Relaxed crystal structures

KNa2VO4 (Ama2), relaxed in r2SCAN:
{"group": "Ama2", "cell": {"a": 9.36, "b": 8.997, "c": 5.787}, "sites": [["K", "4a", 0, 0, 0], ["Na", "8c", 0.1061, 0.3494, -0.0027], ["V", "4b", 0.25, 0.1954, 0.4913], ["O", "4b", 0.25, 0.0337, 0.6486], ["O", "4b", 0.25, 0.3413, 0.6791], ["O", "8c", 0.0989, 0.2047, 0.321]]}

KNa2VO4 (Cmcm), relaxed in r2SCAN:
{"group": "Cmcm", "cell": {"a": 7.731, "b": 8.12, "c": 8.053}, "sites": [["K", "4c", 0, 0.2311, 0.25], ["Na", "8e", 0.295, 0, 0], ["V", "4c", 0, 0.808, 0.25], ["O", "8f", 0, 0.3083, 0.5724], ["O", "8g", 0.1793, 0.9334, 0.25]]}
